Relaxed surfaces of Ba5Ta4O15 (P-3m1)

Miller indices refer to the conventional cell with roughly a = 5.8 Å, c = 11.8 Å. A slab's termination, or an adsorbate's site, needn't be the most stable one. Unless it was free, the lattice is the bulk crystal's, which may come from another functional.

A (10-13) slab (20 Ba, 60 O and 16 Ta atoms), relaxed in r2SCAN:
96
Lattice="5.7995 0 0 2.8998 19.1687 0 0 0 28.219" pbc="T T F"
O 5.745 17.472 7.447
O 2.872 9.788 7.943
O 4.436 0.821 8.499
Ba 5.752 5.89 8.534
Ba 2.875 12.248 8.543
Ta 5.773 18.942 8.484
O 1.305 0.78 8.577
O 5.78 12.61 8.807
O 1.268 3.605 9.089
Ta 5.723 2.349 9.255
O 4.343 3.579 9.288
Ba 5.776 15.284 9.306
O 1.51 7.666 9.464
O 4.215 7.669 9.486
O 2.87 15.014 9.466
Ta 2.861 8.96 9.552
O 5.806 18.077 10.151
O 7.234 10.547 10.257
O 4.311 10.553 10.256
Ba 2.885 18.108 10.434
Ta 5.772 11.803 10.501
Ba 2.867 5.546 10.823
O 5.786 1.691 10.963
O 5.775 5.778 11.106
O 4.322 13.235 11.063
O 7.233 13.231 11.069
Ta 2.876 14.635 11.331
Ba 2.868 1.921 11.47
Ba 5.766 8.426 11.583
O 4.333 16.009 11.657
O 7.222 16.004 11.669
O 2.864 8.518 11.833
Ta 5.783 17.487 12.366
O 4.365 18.701 12.496
O 7.202 18.698 12.508
O 1.409 3.847 12.57
O 4.343 3.841 12.585
O 5.773 11.248 12.575
Ba 2.872 11.265 12.551
Ta 5.773 5.009 12.822
O 2.881 14.06 13.316
O 1.448 6.576 13.36
O 4.292 6.573 13.354
Ba 5.775 14.096 13.405
Ta 2.87 7.892 13.677
Ba 5.776 1.561 13.768
O 1.423 9.3 14.114
O 4.323 9.297 14.105
O 5.772 16.771 14.057
O 2.873 1.826 14.162
Ta 5.77 10.706 14.542
Ba 2.876 17.037 14.451
Ba 2.875 4.502 14.813
O 5.781 4.538 14.902
O 4.348 12.022 14.859
O 7.191 12.025 14.865
Ta 2.873 13.589 15.397
O 2.873 7.35 15.644
O 4.309 14.751 15.649
O 7.243 14.757 15.633
Ba 5.772 7.332 15.668
O 4.365 19.065 15.723
O 7.202 19.069 15.711
Ta 2.883 1.111 15.853
O 5.763 10.08 16.386
O 1.434 2.589 16.562
O 4.322 2.594 16.55
Ba 2.866 10.172 16.636
Ba 5.768 16.677 16.749
Ta 5.776 3.963 16.888
O 4.333 5.366 17.15
O 2.876 12.82 17.113
O 1.422 5.363 17.156
O 2.886 16.906 17.256
Ba 5.766 13.052 17.396
Ta 2.873 6.795 17.718
Ba 5.785 0.49 17.785
O 1.411 8.045 17.963
O 4.334 8.051 17.962
O 2.907 0.521 18.068
Ta 5.76 9.637 18.667
O 7.115 10.929 18.733
O 5.77 3.583 18.753
O 4.41 10.931 18.755
Ba 2.877 3.314 18.913
O 7.242 15.019 18.931
Ta 2.823 16.249 18.964
O 4.167 14.993 19.13
O 2.88 5.987 19.412
O 4.204 17.818 19.642
Ba 5.775 6.35 19.676
Ba 2.852 12.708 19.685
O 7.336 17.776 19.719
Ta 5.773 18.824 19.735
O 5.772 8.809 20.276
O 2.845 1.126 20.772
